Relaxed point defects in Ca2GeO4 (Pnma)

Each is one defect in a periodic cell, named by the atoms that it adds and removes. Nearby atoms may have rearranged, and its site needn't be the most stable one. Unless it was free, the lattice is the bulk crystal's, which may come from another functional.

N in place of one O atom (Ca80Ge40NO159, atomic moments summing to 0.7 μB), loosely relaxed in r2SCAN:
280
Lattice="-11.3879 -6.7785 10.4758 11.3879 -6.7785 10.4758 0 6.7785 15.7137" pbc="T T T"
Ca -2.51 -1.697 2.658
O 1.06 -1.692 4.016
Ca 0 -3.39 5.238
Ca 3.181 -1.694 5.198
Ca -0.015 -0.003 5.242
O -3.809 -3.093 6.364
O -1.068 1.695 6.464
O 1.874 -3.102 6.714
O -0.535 -1.698 6.745
O 1.868 -0.285 6.713
Ge 1.099 -1.695 7.496
Ca -5.685 -3.386 7.824
Ca 5.697 -3.392 7.86
Ca -2.511 -1.696 7.902
Ge -1.099 -5.085 8.218
Ge -1.103 1.693 8.223
O 0.535 -5.083 8.97
O -1.87 -3.674 8.996
O -1.873 0.283 9.004
O 0.532 1.695 8.973
O -4.635 -1.7 9.081
O -5.141 -5.084 9.286
O -7.553 -3.66 9.277
O 3.822 -3.675 9.331
O 1.064 -1.695 9.255
O 6.229 -5.085 9.361
Ge -6.783 -5.084 10.045
Ge 4.594 -5.083 10.113
Ca 3.186 -1.695 10.431
Ca -11.385 -6.777 10.478
Ca -0.002 -6.777 10.474
Ca -3.192 -5.086 10.502
Ca 8.206 -5.084 10.519
Ca -0.002 -3.39 10.475
Ca 0.004 -0.001 10.475
Ca -0.001 3.389 10.476
Ge -4.592 -1.71 10.84
O -3.803 -7.061 11.624
O 7.569 -7.064 11.615
O -3.804 -3.108 11.623
O 7.569 -3.104 11.62
O -6.223 -1.733 11.607
O 5.162 -1.694 11.591
O -3.834 -0.291 11.619
O -1.065 -5.084 11.697
O -1.062 1.692 11.697
O 1.876 -7.063 11.947
N -6.781 -5.086 11.862
O 4.634 -5.082 11.871
O 1.877 -3.103 11.95
O -9.516 -7.062 11.954
O -0.528 -1.693 11.979
O 1.878 -0.284 11.951
Ge 1.106 -1.693 12.73
Ca 2.512 -5.083 13.048
Ca 2.513 1.698 13.05
Ca -2.5 -8.48 13.131
Ca 5.695 -6.776 13.091
Ca -8.91 -5.085 13.088
Ca 5.695 -3.389 13.095
Ca -2.499 -1.69 13.132
Ca -5.63 -6.783 13.152
Ca -5.633 -3.386 13.151
Ge -1.103 -5.084 13.455
Ge 10.272 -5.085 13.463
Ge -1.096 1.695 13.456
O -1.876 -6.493 14.24
O 9.499 -6.496 14.239
O -10.877 -5.085 14.227
O 0.532 -5.084 14.204
O -1.875 -3.676 14.24
O 9.5 -3.674 14.239
O -1.869 0.286 14.237
O 0.538 1.695 14.208
O -1.87 3.103 14.236
O -4.609 -8.489 14.331
O 6.759 -8.469 14.305
O -4.61 -1.682 14.328
O 6.755 -1.693 14.317
O 1.063 -8.473 14.486
O 1.066 -1.694 14.49
O 1.064 5.087 14.489
O -7.551 -6.499 14.583
O 3.82 -6.491 14.567
O -5.144 -5.083 14.643
O 6.226 -5.083 14.599
O -7.552 -3.672 14.583
O 3.82 -3.674 14.57
O 3.821 0.29 14.571
Ge -6.793 -5.085 15.365
Ge 4.592 -5.084 15.351
Ge 4.594 1.698 15.351
Ca -0.001 -10.167 15.71
Ca 3.184 -8.474 15.665
Ca 0.005 -6.779 15.71
Ca 0.007 -3.389 15.71
Ca -8.206 -1.694 15.672
Ca 3.187 -1.693 15.669
Ca 0.004 0.001 15.712
Ca 0.005 3.391 15.711
Ca -3.165 -5.085 15.782
Ca 8.2 -5.082 15.762
Ca -3.179 1.696 15.755
Ge -4.58 -8.484 16.092
Ge 6.803 -8.463 16.063
Ge -4.578 -1.69 16.088
Ge 6.796 -1.693 16.076
O -6.22 -8.478 16.827
O 5.167 -8.463 16.809
O -6.219 -1.694 16.823
O 5.162 -1.692 16.829
O -3.81 -9.893 16.87
O -3.811 -7.07 16.867
O 7.571 -7.06 16.858
O -1.048 -5.084 16.939
O -3.809 -3.101 16.865
O 7.568 -3.102 16.859
O -3.81 -0.279 16.864
O 7.569 -0.284 16.857
O -1.057 1.696 16.933
O -6.761 -5.085 17.123
O 4.634 -5.084 17.11
O 4.634 1.7 17.11
O 1.871 -9.88 17.179
O -0.533 -8.471 17.215
O 1.875 -7.064 17.187
O -9.52 -3.104 17.188
O 1.878 -3.102 17.189
O -0.529 -1.695 17.215
O 1.877 -0.285 17.188
O 1.878 3.679 17.188
O -0.533 5.082 17.217
Ge 1.102 -8.473 17.967
Ge 1.104 -1.694 17.969
Ge 1.101 5.085 17.97
Ca -5.693 -6.779 18.335
Ca 5.694 -6.784 18.332
Ca -8.879 -5.084 18.292
Ca 2.513 -5.085 18.288
Ca -5.693 -3.391 18.332
Ca 5.694 -3.389 18.332
Ca -5.689 0 18.33
Ca 5.697 0.004 18.332
Ca 2.512 1.697 18.287
Ca -2.503 -8.477 18.385
Ca -2.501 -1.693 18.381
Ca 8.876 -1.695 18.378
Ge -1.096 -11.864 18.694
Ge -1.091 -5.085 18.698
Ge -1.096 1.695 18.692
O 0.538 -11.863 19.446
O 0.538 1.696 19.446
O -1.868 -10.456 19.479
O -1.866 -6.493 19.477
O 0.542 -5.084 19.452
O -1.867 -3.677 19.476
O 9.512 -3.676 19.479
O -4.625 -1.7 19.545
O -1.868 0.287 19.475
O -1.87 3.102 19.472
O -4.63 -8.474 19.556
O 6.755 -1.694 19.554
O 1.064 -8.476 19.726
O 1.064 -1.694 19.728
O -7.566 -6.492 19.81
O 3.824 -6.496 19.811
O -5.159 -5.084 19.839
O 6.228 -5.085 19.834
O -7.568 -3.674 19.807
O 3.821 -3.677 19.808
O -7.566 0.286 19.795
O 3.823 0.289 19.807
O -5.158 1.697 19.827
O 6.228 1.701 19.836
O 3.82 3.107 19.809
Ge -6.795 -5.082 20.59
Ge 4.595 -5.085 20.588
Ge -6.795 1.697 20.574
Ge 4.594 1.698 20.588
Ca 3.189 -8.485 20.903
Ca -8.205 -1.693 20.904
Ca 3.185 -1.693 20.906
Ca 0.004 -10.17 20.954
Ca 0.007 -6.78 20.952
Ca -3.18 -5.087 20.995
Ca 8.203 -5.089 20.997
Ca 0.004 -3.39 20.953
Ca 0.002 0.001 20.951
Ca -3.181 1.694 20.993
Ge -4.592 -8.474 21.315
Ge -4.584 -1.707 21.303
Ge 6.796 -1.697 21.313
O -6.22 -1.707 22.048
O -3.82 -7.064 22.095
O -3.814 -3.11 22.095
O 7.569 -3.105 22.094
O 5.162 -1.696 22.065
O -3.81 -0.297 22.079
O 7.568 -0.287 22.093
O -1.063 -11.863 22.179
O -1.058 -5.086 22.173
O -1.06 1.694 22.172
O -6.754 -5.082 22.349
O 4.634 -5.088 22.347
O -6.758 1.695 22.33
O 4.634 1.696 22.347
O 1.874 -9.884 22.43
O 1.878 -7.067 22.426
O -9.515 -3.102 22.426
O 1.876 -3.102 22.427
O -9.518 -0.286 22.417
O 1.876 -0.285 22.425
O -0.533 -8.472 22.457
O -0.531 -1.695 22.455
O 10.854 -1.695 22.455
Ge 1.102 -8.473 23.209
Ge -10.287 -1.692 23.206
Ge 1.102 -1.693 23.207
Ca 2.512 -5.085 23.524
Ca -5.688 -0.003 23.537
Ca 2.511 1.695 23.526
Ca -2.511 -8.471 23.614
Ca -5.693 -6.777 23.57
Ca 5.687 -6.783 23.569
Ca -5.692 -3.386 23.57
Ca 5.697 -3.392 23.568
Ca -2.509 -1.694 23.614
Ca 8.879 -1.694 23.614
Ca 5.695 -0.001 23.568
Ge -1.099 -5.085 23.932
O -1.874 -6.492 24.714
O 0.535 -5.085 24.683
O -1.872 -3.676 24.713
O -1.869 0.283 24.71
O 9.518 0.285 24.715
O -4.635 -1.689 24.794
O 6.757 -1.695 24.788
O 1.06 -8.475 24.968
O 3.821 -6.495 25.045
O -7.564 -3.669 25.049
O 3.823 -3.677 25.042
O 1.064 -1.693 24.966
O -7.556 0.273 24.989
O 3.823 0.287 25.044
O -5.16 -5.081 25.074
O 6.229 -5.089 25.072
Ge 4.595 -5.085 25.824
Ca -8.199 -1.68 26.142
Ca 3.186 -1.694 26.141
Ca -0.014 -10.167 26.192
Ca -0.001 -6.778 26.188
Ca -3.184 -5.08 26.233
Ca 0.003 -3.388 26.185
Ge 6.797 -1.694 26.547
Ge -4.592 -1.68 26.553
O -3.835 -3.099 27.332
O 7.569 -3.103 27.327
O -6.222 -1.655 27.32
O 5.163 -1.693 27.298
O -1.061 -5.082 27.409
O 4.635 -5.085 27.582
O -0.537 -8.47 27.694
O 1.871 -7.065 27.662
O 1.877 -3.102 27.66
O -0.529 -1.696 27.69
Ge 1.098 -8.472 28.445
Ge 1.105 -1.694 28.441
Ca 2.51 -5.084 28.756
Ca -5.701 -3.384 28.808
Ca 5.697 -3.386 28.801
Ge -1.098 -5.086 29.168
O 0.536 -5.085 29.921
O -1.872 -3.678 29.949
O -1.872 -6.493 29.95
O 1.06 -8.474 30.204
O 3.821 -3.673 30.269
Ca -0.002 -6.78 31.425
Ca -3.18 -5.087 31.469
O -1.059 -5.084 32.649
Ca 2.509 -5.084 33.981
